Relaxed structures from a DFT study of F on O's site in amorphous InGaZnO4 of low density (5.24 g/cm³)

They can include metastable forms and reference structures, such as a clean host or a free molecule. Learned potentials proposed many of the starting structures, and made any amorphous part.

A periodic cell (FGa24In24O95Zn24, charge +1), relaxed in r2SCAN:
168
Lattice="13.1922 0 0 0 13.1922 0 0 0 13.1922" pbc="T T T"
O 3.639 1.828 0.056
Ga 8.195 0.733 0.432
O 11.481 2.697 0.379
O 9.902 6.731 0.357
O 6.131 8.24 0.387
O 12.216 11.71 0.481
In 11.532 0.508 0.589
O 2.665 12.614 0.555
Zn 12.922 3.964 0.768
O 7.183 5.345 0.886
O 0.455 0.825 1.005
Ga 9.879 3.336 1.105
O 12.867 5.931 1.216
Zn 7.208 11.163 1.386
O 8.484 2.231 1.457
O 1.403 9.81 1.544
In 0.925 11.867 1.491
O 5.375 12.129 1.616
Zn 4.384 6.253 1.721
O 3.27 4.609 1.771
O 8.353 12.675 1.778
In 4.037 0.547 1.944
O 2.683 7.32 2.032
In 10.87 6.492 2.174
Zn 0.988 2.122 2.348
Zn 5.907 8.576 2.284
O 10.284 4.478 2.482
In 1.47 5.682 2.459
O 10.935 0.43 2.631
Ga 7.439 5.873 2.588
O 4.262 9.567 2.646
O 0.419 3.879 2.8
Ga 2.545 8.995 2.797
O 5.429 1.924 2.922
Zn 7.28 2.388 2.929
O 7.151 9.929 2.906
O 2.742 1.839 2.973
O 5.775 6.691 2.984
Zn 4.027 3.331 3.063
O 8.878 6.936 3.112
O 0.198 11.997 3.43
Ga 9.226 13.156 3.354
O 7.232 4.256 3.521
O 11.914 7.574 3.643
In 5.013 11.211 3.641
O 3.31 12.425 3.559
Ga 12.271 0.188 3.895
Zn 8.293 8.693 3.934
O 0.368 1.485 4.202
O 8.621 1.513 4.271
O 6.311 12.754 4.299
Zn 10.089 4.58 4.379
O 1.325 6.229 4.474
O 1.785 9.277 4.465
Zn 11.416 9.071 4.627
O 9.21 11.777 4.592
O 4.271 4.317 4.666
In 2.242 0.524 4.762
Zn 5.282 1.029 4.762
Zn 5.032 6.055 4.752
Ga 12.765 6.551 4.944
Zn 0.756 10.85 4.926
In 0.109 3.459 4.959
O 11.878 4.988 4.972
Ga 7.237 4.251 5.313
O 9.675 9.13 5.323
O 11.324 0.184 5.416
O 4.248 7.68 5.362
O 7.202 8.052 5.413
O 5.552 10.454 5.575
In 7.372 11.51 5.583
O 3.764 1.585 5.726
In 2.255 7.674 5.716
O 8.917 4.783 5.787
O 12.237 10.298 5.803
Zn 10.7 11.591 5.881
F 6.814 2.553 6.002
Ga 5.619 8.692 6.021
Ga 8.422 1.397 6.088
Ga 3.545 3.41 6.099
O 1.397 12.299 6.083
O 1.751 3.769 6.195
O 6.335 5.55 6.204
Zn 8.117 6.566 6.223
O 0.067 7.474 6.517
O 12.479 2.788 6.811
O 7.671 13.161 6.876
Ga 9.335 9.061 7.123
In 11.458 1.13 7.247
O 9.523 2.225 7.32
O 8.016 10.399 7.434
Zn 12.467 9.156 7.518
O 4.429 3.814 7.623
O 9.042 7.338 7.691
O 2.548 7.161 7.785
O 10.464 12.474 7.76
Zn 0.729 3.435 7.86
O 5.58 8.579 7.899
Ga 1.215 12.182 7.873
Zn 6.013 4.849 7.991
Ga 0.82 6.692 8.141
O 10.684 9.665 8.245
Zn 8.534 12.307 8.332
O 13.095 0.219 8.54
O 0.336 10.643 8.536
Ga 9.21 3.432 8.727
Ga 6.834 9.658 8.717
O 7.77 4.603 8.759
O 2.743 12.527 8.789
O 0.22 5.157 8.867
In 4.153 7.68 9.163
O 13.048 7.894 9.168
In 11.656 11.56 9.189
O 1.846 2.787 9.268
O 10.315 4.801 9.504
O 4.978 5.72 9.472
In 8.78 6.403 9.539
In 3.773 3.807 9.572
O 3.043 9.447 9.646
O 6.065 11.07 9.555
Zn 2.699 1.03 9.702
In 4.034 11.28 9.775
O 4.401 1.849 9.945
Zn 11.876 6.192 9.884
O 7.968 8.777 9.856
Zn 9.898 9.297 10.129
O 9.559 2.275 10.188
In 1.018 9.276 10.202
O 8.561 12.474 10.206
Ga 13.002 0.945 10.303
O 12.469 2.667 10.46
O 10.431 7.353 10.605
O 11.488 13.133 10.67
Ga 9.714 0.551 10.827
In 0.83 4.033 10.813
O 11.529 10.239 10.753
O 2.694 4.841 11.046
O 5.338 7.98 10.976
O 1.377 0.66 11.212
Zn 6.853 12.122 11.169
In 10.855 3.657 11.289
O 7.728 6.356 11.415
O 4.596 12.515 11.378
In 5.737 5.704 11.459
O 12.436 5.266 11.612
In 5.194 1.581 11.779
O 5.183 3.745 11.873
O 1.403 7.809 11.923
In 7.245 8.925 11.909
O 0.867 10.482 11.931
O 9.227 9.377 12.212
O 6.912 0.643 12.349
Ga 10.407 8.03 12.381
Ga 12.228 10.389 12.426
O 9.769 0.598 12.672
O 9.404 4.108 12.668
Zn 13.11 6.851 12.685
Ga 4.542 8.053 12.654
O 6.613 10.835 12.662
O 3.542 9.559 12.796
Ga 1.864 1.164 12.916
O 1.29 3.191 12.911
In 3.327 4.079 12.922
Ga 8.509 5.67 12.944
O 4.28 6.249 12.949
O 12.021 8.601 13.024
Ga 1.736 9.227 13.029
In 4.466 11.393 13.12

A periodic cell (FGa24In24O95Zn24, charge +1), relaxed in HSE06:
168
Lattice="13.1922 0 0 0 13.1922 0 0 0 13.1922" pbc="T T T"
O 3.637 1.813 0.055
O 9.922 6.693 0.334
Ga 8.203 0.745 0.43
O 11.489 2.678 0.437
O 6.105 8.257 0.359
O 12.218 11.711 0.465
In 11.526 0.503 0.613
O 2.656 12.609 0.572
Zn 12.927 3.956 0.786
O 7.202 5.345 0.878
O 0.451 0.819 1.002
Ga 9.89 3.337 1.119
O 12.878 5.926 1.223
Zn 7.206 11.176 1.375
O 8.489 2.238 1.456
O 1.407 9.818 1.529
In 0.907 11.864 1.472
O 5.356 12.121 1.603
Zn 4.368 6.254 1.697
O 3.262 4.608 1.758
O 8.354 12.686 1.775
In 4.037 0.539 1.946
O 2.669 7.316 2.035
In 10.854 6.489 2.163
Zn 5.889 8.576 2.261
Zn 0.993 2.111 2.355
O 10.289 4.487 2.491
In 1.473 5.678 2.463
O 10.941 0.387 2.646
Ga 7.437 5.875 2.575
O 4.252 9.566 2.666
O 0.439 3.874 2.816
Ga 2.538 8.992 2.788
O 5.427 1.917 2.915
Zn 7.279 2.396 2.927
O 7.136 9.924 2.881
O 2.744 1.821 2.966
O 5.768 6.684 2.959
Zn 4.02 3.324 3.062
O 8.869 6.954 3.068
O 0.238 12.006 3.423
Ga 9.22 13.14 3.362
O 7.237 4.265 3.523
In 5.046 11.197 3.633
O 3.399 12.469 3.616
O 11.884 7.535 3.657
Ga 12.287 0.172 3.898
Zn 8.274 8.688 3.927
O 0.376 1.473 4.209
O 8.629 1.5 4.276
O 6.328 12.74 4.3
Zn 10.139 4.581 4.396
O 1.329 6.248 4.464
O 1.789 9.268 4.461
Zn 11.383 9.045 4.627
O 9.201 11.773 4.611
Zn 5.243 0.988 4.731
O 4.237 4.331 4.656
Zn 5.049 6.055 4.746
In 2.24 0.512 4.768
Ga 12.775 6.539 4.945
Zn 0.756 10.84 4.929
In 0.131 3.439 4.968
O 11.917 4.965 5.003
Ga 7.274 4.264 5.31
O 9.654 9.1 5.341
O 11.355 0.158 5.422
O 4.25 7.667 5.389
O 7.175 8.025 5.386
O 5.574 10.451 5.568
In 7.367 11.53 5.609
O 3.748 1.589 5.715
In 2.263 7.672 5.707
O 8.938 4.82 5.773
O 12.231 10.276 5.782
Zn 10.703 11.581 5.888
F 6.858 2.58 6.017
Ga 5.619 8.694 6.019
Ga 8.426 1.399 6.089
Ga 3.542 3.411 6.088
O 1.403 12.289 6.089
O 1.751 3.778 6.201
O 6.34 5.528 6.205
Zn 8.104 6.579 6.24
O 0.069 7.468 6.514
O 12.494 2.758 6.804
O 7.674 13.174 6.885
Ga 9.328 9.062 7.14
In 11.471 1.113 7.237
O 9.543 2.215 7.315
O 8.018 10.405 7.438
Zn 12.469 9.165 7.519
O 4.42 3.798 7.619
O 8.976 7.36 7.735
O 2.546 7.187 7.782
O 10.479 12.469 7.767
Zn 0.718 3.452 7.862
O 5.588 8.595 7.897
Ga 1.214 12.19 7.878
Zn 6.013 4.822 7.991
Ga 0.824 6.704 8.133
O 10.685 9.659 8.242
Zn 8.545 12.32 8.338
O 13.099 0.225 8.541
O 0.331 10.654 8.552
Ga 9.217 3.413 8.724
O 7.783 4.58 8.745
Ga 6.826 9.684 8.72
O 2.742 12.537 8.788
O 0.235 5.174 8.868
In 4.17 7.682 9.14
O 13.068 7.908 9.169
In 11.659 11.561 9.198
O 1.83 2.788 9.274
In 3.739 3.81 9.543
O 10.322 4.792 9.494
O 4.963 5.709 9.468
In 8.788 6.362 9.544
O 6.048 11.111 9.516
O 3.065 9.454 9.638
Zn 2.71 1.033 9.723
In 4.035 11.295 9.757
Zn 11.887 6.203 9.887
O 7.943 8.845 9.894
O 4.394 1.888 9.986
Zn 9.87 9.296 10.135
O 9.569 2.281 10.193
In 1.06 9.264 10.19
O 8.545 12.517 10.207
Ga 13.005 0.953 10.302
O 12.475 2.67 10.496
O 10.414 7.351 10.598
O 11.488 13.15 10.646
Ga 9.722 0.558 10.836
In 0.833 4.029 10.827
O 11.436 10.293 10.775
O 5.329 7.971 10.954
O 2.702 4.803 11.054
O 1.373 0.667 11.218
Zn 6.83 12.152 11.155
In 10.858 3.67 11.272
O 7.72 6.295 11.386
O 4.583 12.513 11.366
In 5.717 5.702 11.45
O 12.446 5.269 11.6
In 5.208 1.625 11.801
O 1.409 7.819 11.924
In 7.229 8.957 11.92
O 0.837 10.464 11.898
O 5.207 3.76 11.951
O 9.2 9.343 12.269
O 6.904 0.665 12.363
Ga 10.393 8.017 12.379
Ga 12.207 10.383 12.413
Ga 4.526 8.062 12.62
O 6.6 10.857 12.646
O 9.78 0.597 12.679
O 9.437 4.097 12.671
Zn 13.117 6.854 12.695
O 3.538 9.575 12.783
Ga 1.861 1.162 12.921
O 1.296 3.188 12.919
In 3.329 4.063 12.927
Ga 8.513 5.646 12.923
O 4.27 6.265 12.927
O 12.01 8.597 12.999
Ga 1.733 9.245 13.013
In 4.459 11.407 13.103

A periodic cell (FGa24In24O95Zn24, charge -1), relaxed in r2SCAN:
168
Lattice="13.1922 0 0 0 13.1922 0 0 0 13.1922" pbc="T T T"
O 3.67 1.82 0.006
O 9.955 6.732 0.338
O 11.498 2.678 0.428
O 6.101 8.262 0.377
Ga 8.174 0.719 0.474
O 12.248 11.721 0.483
O 2.678 12.618 0.514
In 11.55 0.513 0.633
Zn 12.927 3.977 0.734
O 7.249 5.331 0.93
O 0.485 0.825 0.996
Ga 9.879 3.343 1.068
O 12.903 5.945 1.216
O 8.463 2.261 1.419
Zn 7.205 11.127 1.353
O 1.418 9.814 1.513
In 0.96 11.881 1.493
O 5.363 12.104 1.586
O 3.29 4.593 1.727
Zn 4.416 6.227 1.696
O 8.333 12.641 1.795
In 4.066 0.555 1.901
O 2.699 7.301 2.009
In 10.902 6.497 2.164
Zn 1.009 2.125 2.329
Zn 5.917 8.53 2.293
O 10.294 4.484 2.446
In 1.509 5.656 2.457
O 10.936 0.366 2.661
Ga 7.479 5.814 2.653
O 4.265 9.523 2.651
O 0.434 3.873 2.777
Ga 2.54 8.974 2.769
O 2.768 1.834 2.939
O 5.459 1.944 2.871
O 7.166 9.89 2.868
Zn 7.339 2.432 2.97
Zn 4.061 3.334 3.04
O 5.793 6.651 2.966
O 8.919 6.918 3.104
O 0.216 11.977 3.422
Ga 9.212 13.091 3.385
O 3.28 12.41 3.498
O 7.281 4.26 3.649
O 11.951 7.637 3.596
In 4.988 11.193 3.609
Ga 12.283 0.155 3.916
Zn 8.288 8.66 3.926
O 8.587 1.427 4.232
O 0.372 1.476 4.171
O 6.28 12.723 4.243
Zn 10.051 4.662 4.33
O 1.33 6.245 4.46
O 1.799 9.269 4.45
O 4.096 4.413 4.595
Zn 11.377 9.095 4.615
O 9.213 11.682 4.601
In 2.255 0.523 4.73
Zn 5.323 1.049 4.704
Zn 5.176 5.992 4.775
In 0.056 3.456 4.921
O 11.886 5.037 4.869
Ga 12.771 6.598 4.905
Zn 0.746 10.833 4.927
O 7.123 7.95 5.321
O 9.668 8.918 5.34
O 4.289 7.596 5.418
O 11.403 0.126 5.464
Ga 7.379 3.951 5.501
O 5.522 10.443 5.535
In 7.345 11.539 5.596
O 3.793 1.606 5.659
In 2.296 7.656 5.693
O 8.995 4.857 5.8
O 12.204 10.318 5.789
Ga 8.025 1.669 6.032
Ga 3.505 3.432 6.029
Ga 5.625 8.694 6.017
Zn 10.634 11.62 5.966
O 1.413 12.295 6.064
O 1.698 3.698 6.17
O 6.406 5.39 6.193
Zn 8.102 6.532 6.176
O 0.059 7.498 6.499
O 7.499 0.065 6.768
O 12.387 2.816 6.757
Ga 9.276 9.023 7.126
In 11.281 1.21 7.219
O 7.955 10.332 7.292
O 9.332 2.091 7.387
Zn 12.43 9.181 7.492
O 4.397 3.828 7.553
Zn 0.634 3.444 7.83
O 2.527 7.22 7.787
O 8.823 7.358 7.767
Ga 1.129 12.235 7.848
O 10.329 12.546 7.789
O 5.573 8.659 7.902
Zn 6.007 4.842 7.981
Ga 0.8 6.718 8.118
O 10.648 9.668 8.203
Zn 8.334 12.921 8.393
O 13.011 0.259 8.518
O 0.264 10.685 8.524
Ga 6.833 9.791 8.674
O 2.669 12.574 8.756
Ga 8.588 2.922 8.897
O 7.689 4.524 8.932
O 0.277 5.17 8.851
F 7.228 1.683 9.136
In 4.158 7.729 9.134
O 1.79 2.804 9.22
O 13.03 7.917 9.161
In 11.55 11.609 9.166
O 4.943 5.739 9.42
O 6.045 11.25 9.421
In 3.703 3.84 9.472
In 8.845 6.282 9.542
O 10.443 4.969 9.559
O 3.045 9.512 9.609
Zn 2.64 1.061 9.695
In 4.021 11.362 9.698
Zn 11.87 6.306 9.933
O 7.929 9.035 9.918
O 4.304 1.915 9.96
Zn 9.844 9.353 10.111
In 1.022 9.32 10.15
O 8.602 12.486 10.204
Ga 12.975 0.972 10.289
O 9.628 2.246 10.28
O 12.483 2.696 10.493
O 10.382 7.483 10.634
O 11.508 13.133 10.724
In 0.834 4.072 10.795
O 11.439 10.308 10.754
Ga 9.74 0.524 10.926
O 2.722 4.831 11.026
O 5.316 7.979 10.953
Zn 6.865 12.142 11.12
O 1.352 0.666 11.199
In 10.85 3.754 11.187
O 4.581 12.557 11.328
In 5.743 5.713 11.39
O 7.733 6.402 11.418
O 12.498 5.324 11.628
In 5.256 1.62 11.701
O 5.262 3.762 11.904
O 1.411 7.846 11.883
In 7.245 8.937 11.925
O 0.851 10.514 11.879
O 6.911 0.63 12.364
Ga 10.385 8.105 12.41
O 9.179 9.426 12.398
Ga 12.217 10.434 12.395
O 9.436 4.138 12.637
Ga 4.525 8.052 12.634
O 6.585 10.862 12.612
Zn 13.124 6.899 12.694
O 9.768 0.528 12.753
O 3.542 9.576 12.765
Ga 1.878 1.18 12.888
O 1.313 3.193 12.895
In 3.37 4.057 12.887
Ga 8.528 5.697 12.949
O 4.299 6.243 12.921
O 12.037 8.648 13.002
Ga 1.732 9.27 12.981
In 4.472 11.419 13.056

A periodic cell (FGa24In24O95Zn24, charge -1), relaxed in HSE06:
168
Lattice="13.1922 0 0 0 13.1922 0 0 0 13.1922" pbc="T T T"
O 3.662 1.813 0.02
O 10.003 6.679 0.299
O 6.053 8.287 0.353
Ga 8.182 0.734 0.465
O 11.518 2.651 0.531
O 12.252 11.731 0.455
O 2.669 12.614 0.531
In 11.543 0.508 0.654
Zn 12.936 3.965 0.761
O 7.277 5.337 0.907
O 0.483 0.82 1.001
Ga 9.896 3.338 1.084
O 12.913 5.935 1.225
Zn 7.22 11.127 1.341
O 8.464 2.272 1.411
O 1.416 9.824 1.494
In 0.942 11.882 1.475
O 5.346 12.099 1.582
O 3.283 4.598 1.723
Zn 4.396 6.24 1.677
O 8.34 12.65 1.779
In 4.059 0.54 1.915
O 2.68 7.3 2.019
In 10.88 6.49 2.151
Zn 1.013 2.111 2.345
Zn 5.896 8.537 2.271
O 10.292 4.492 2.46
In 1.506 5.655 2.465
Ga 7.478 5.814 2.63
O 10.943 0.319 2.672
O 4.249 9.527 2.665
O 0.459 3.868 2.804
Ga 2.529 8.977 2.757
O 2.77 1.816 2.946
O 5.454 1.932 2.87
O 5.791 6.648 2.943
O 7.147 9.887 2.856
Zn 7.335 2.436 2.961
Zn 4.052 3.326 3.036
O 8.909 6.932 3.058
O 0.24 11.975 3.411
Ga 9.206 13.075 3.38
O 3.331 12.428 3.543
O 7.276 4.268 3.635
O 11.93 7.584 3.607
In 5.009 11.182 3.605
Ga 12.296 0.136 3.917
Zn 8.272 8.648 3.909
O 8.593 1.417 4.216
O 0.381 1.457 4.183
O 6.285 12.707 4.25
Zn 10.096 4.652 4.354
O 1.802 9.257 4.446
O 1.34 6.256 4.46
O 4.11 4.393 4.601
Zn 11.372 9.071 4.597
O 9.201 11.684 4.612
In 2.262 0.51 4.745
Zn 5.308 1.03 4.69
Zn 5.181 5.986 4.765
In 0.08 3.428 4.935
O 11.92 5.002 4.915
Ga 12.783 6.573 4.912
Zn 0.758 10.831 4.925
O 7.131 7.945 5.331
O 9.662 8.92 5.321
O 4.298 7.585 5.44
O 11.424 0.106 5.465
Ga 7.388 3.957 5.481
O 5.54 10.431 5.529
In 7.34 11.544 5.607
O 3.787 1.595 5.665
In 2.309 7.656 5.683
O 8.992 4.868 5.783
O 12.209 10.299 5.758
Ga 8.04 1.661 6.013
Ga 3.513 3.418 6.03
Ga 5.636 8.689 6.02
Zn 10.643 11.606 5.958
O 1.42 12.286 6.077
O 1.71 3.694 6.169
O 6.403 5.373 6.194
Zn 8.086 6.521 6.207
O 0.054 7.488 6.498
O 7.51 0.066 6.761
O 12.414 2.776 6.762
Ga 9.262 9.016 7.095
In 11.294 1.19 7.205
O 7.955 10.329 7.298
O 9.349 2.068 7.37
Zn 12.44 9.192 7.472
O 4.381 3.815 7.567
Zn 0.651 3.449 7.831
O 2.521 7.253 7.78
O 8.788 7.381 7.797
O 10.36 12.532 7.792
O 5.593 8.656 7.907
Ga 1.136 12.235 7.86
Zn 5.999 4.819 7.983
Ga 0.802 6.721 8.107
O 10.651 9.652 8.161
Zn 8.367 12.919 8.375
O 13.025 0.257 8.529
O 0.258 10.686 8.541
Ga 6.839 9.795 8.687
O 0.325 5.17 8.844
O 2.674 12.565 8.768
Ga 8.581 2.909 8.861
O 7.723 4.526 8.877
F 7.197 1.723 9.106
In 4.178 7.719 9.113
O 1.779 2.787 9.241
O 13.042 7.919 9.165
In 11.57 11.629 9.184
O 4.935 5.725 9.428
O 6.032 11.253 9.406
In 3.68 3.83 9.47
O 10.48 5.031 9.543
In 8.84 6.263 9.537
O 3.066 9.504 9.6
Zn 2.658 1.049 9.724
In 4.026 11.358 9.695
O 4.302 1.938 10.008
Zn 11.875 6.371 9.962
O 7.93 9.106 9.973
Zn 9.86 9.318 10.006
In 1.066 9.294 10.136
O 8.583 12.55 10.204
Ga 12.987 0.995 10.29
O 9.63 2.276 10.252
O 12.486 2.711 10.537
O 10.338 7.514 10.659
O 11.506 13.171 10.698
In 0.832 4.088 10.797
O 11.303 10.38 10.782
Ga 9.747 0.558 10.922
O 5.313 7.971 10.933
O 2.724 4.803 11.034
In 10.849 3.791 11.136
Zn 6.845 12.176 11.107
O 1.348 0.671 11.213
O 4.565 12.548 11.322
In 5.726 5.715 11.4
O 7.732 6.325 11.388
O 12.508 5.348 11.607
In 5.255 1.657 11.74
O 0.808 10.497 11.831
O 1.404 7.859 11.887
O 5.263 3.779 11.965
In 7.231 8.985 11.954
O 6.897 0.657 12.377
Ga 10.333 8.134 12.437
Ga 12.185 10.436 12.373
O 9.488 4.116 12.634
Ga 4.498 8.068 12.595
O 9.092 9.385 12.641
O 6.566 10.895 12.603
O 9.779 0.558 12.748
Zn 13.109 6.911 12.711
O 3.526 9.599 12.737
Ga 1.873 1.184 12.899
O 1.316 3.196 12.906
In 3.359 4.051 12.896
Ga 8.554 5.667 12.921
O 4.28 6.264 12.903
O 12.01 8.66 12.973
Ga 1.718 9.296 12.96
In 4.466 11.431 13.051
